Relaxed point defects in SrRu3O9 (P21/m)

Each is one defect in a periodic cell, named by the atoms that it adds and removes. Nearby atoms may have rearranged, and its site needn't be the most stable one. Unless it was free, the lattice is the bulk crystal's, which may come from another functional.

One O vacancy (O71Ru24Sr8), relaxed in r2SCAN:
103
Lattice="5.4444 -7.4055 -0.0043 5.4444 7.4055 -0.0043 -1.0861 0 15.7267" pbc="T T T"
Ru 5.452 -3.702 -0.001
Ru 0.007 -0.001 0.003
Ru 5.443 0.001 -0.005
Ru 5.443 3.702 -0.005
O 5.066 -1.851 0.064
O 5.067 5.553 0.064
O 7.018 -3.418 0.984
O 1.573 -0.286 0.988
O 7.013 -0.285 0.979
O 7.013 3.987 0.979
O 4.427 -4.046 1.633
O 4.431 0.347 1.641
O 9.872 0.341 1.629
O 4.43 3.355 1.641
Ru 2.729 -3.687 2.398
Ru 2.732 -0.017 2.406
Ru 8.173 -0.017 2.394
O 2.273 1.851 2.371
O 7.717 1.851 2.363
Ru 2.732 3.718 2.406
O 3.205 -1.852 2.505
O 8.65 -1.853 2.501
Sr 5.402 -5.555 3.424
Sr 5.412 1.851 3.454
O 6.728 -3.425 3.736
O 1.284 -0.279 3.74
O 6.725 -0.273 3.726
O 6.726 3.975 3.726
O 3.618 -3.971 4.143
O 9.063 0.267 4.138
O 3.616 0.268 4.152
O 3.616 3.433 4.152
Sr 4.942 -1.857 4.415
Sr 4.942 5.558 4.414
O 1.632 1.851 5.34
O 7.167 1.851 5.398
Ru 7.617 -3.731 5.474
O 2.642 -1.854 5.547
O 8.086 -1.851 5.543
Ru 2.172 0.027 5.478
Ru 7.628 0.008 5.466
Ru 7.628 3.694 5.467
O 5.909 -0.386 6.238
O 5.908 4.087 6.237
O 5.91 -3.392 6.292
O 0.466 -0.312 6.296
O 3.38 -4.027 6.914
O 8.825 0.323 6.91
O 3.354 0.377 6.853
O 3.353 3.324 6.854
Ru 4.932 0.095 7.839
O 5.508 1.851 7.773
Ru 4.932 3.607 7.839
Ru 4.834 -3.423 7.896
Ru 4.834 7.125 7.896
O 4.259 -1.746 7.967
O 4.259 5.448 7.967
O 6.429 -3.37 8.842
O 0.985 -0.332 8.846
O 6.465 -0.332 8.834
O 6.465 4.035 8.834
O 3.945 -4.052 9.471
O 9.39 0.349 9.466
O 3.867 0.412 9.46
O 3.867 3.291 9.461
Ru 2.194 0.005 10.244
O 1.637 1.852 10.161
O 7.23 1.852 10.194
Ru 2.195 3.699 10.244
Ru 2.184 -3.674 10.257
O 2.686 -1.857 10.349
O 8.131 -1.845 10.345
Ru 7.629 -0.029 10.252
Sr 4.854 -5.554 11.327
Sr 4.885 1.851 11.306
O 6.195 -3.428 11.575
O 0.751 -0.275 11.579
O 6.193 -0.269 11.573
O 6.193 3.972 11.574
O 3.082 -3.968 11.999
O 3.08 0.283 11.978
O 8.527 0.266 11.995
O 3.08 3.42 11.979
Sr 4.401 -1.85 12.282
Sr 4.401 5.553 12.282
O 1.165 1.852 13.222
O 6.606 1.852 13.218
Ru 7.074 -3.717 13.312
Ru 1.63 0.015 13.316
Ru 7.082 0.015 13.325
Ru 7.082 3.688 13.326
O 7.538 -1.854 13.355
O 2.094 -1.848 13.359
O 5.378 -3.359 14.082
O -0.066 -0.344 14.086
O 5.379 -0.345 14.082
O 5.379 4.048 14.082
O 2.793 -3.988 14.742
O 2.793 0.284 14.737
O 8.238 0.285 14.738
O 2.793 3.419 14.737
O 4.746 -5.554 15.659
O 4.741 1.851 15.655
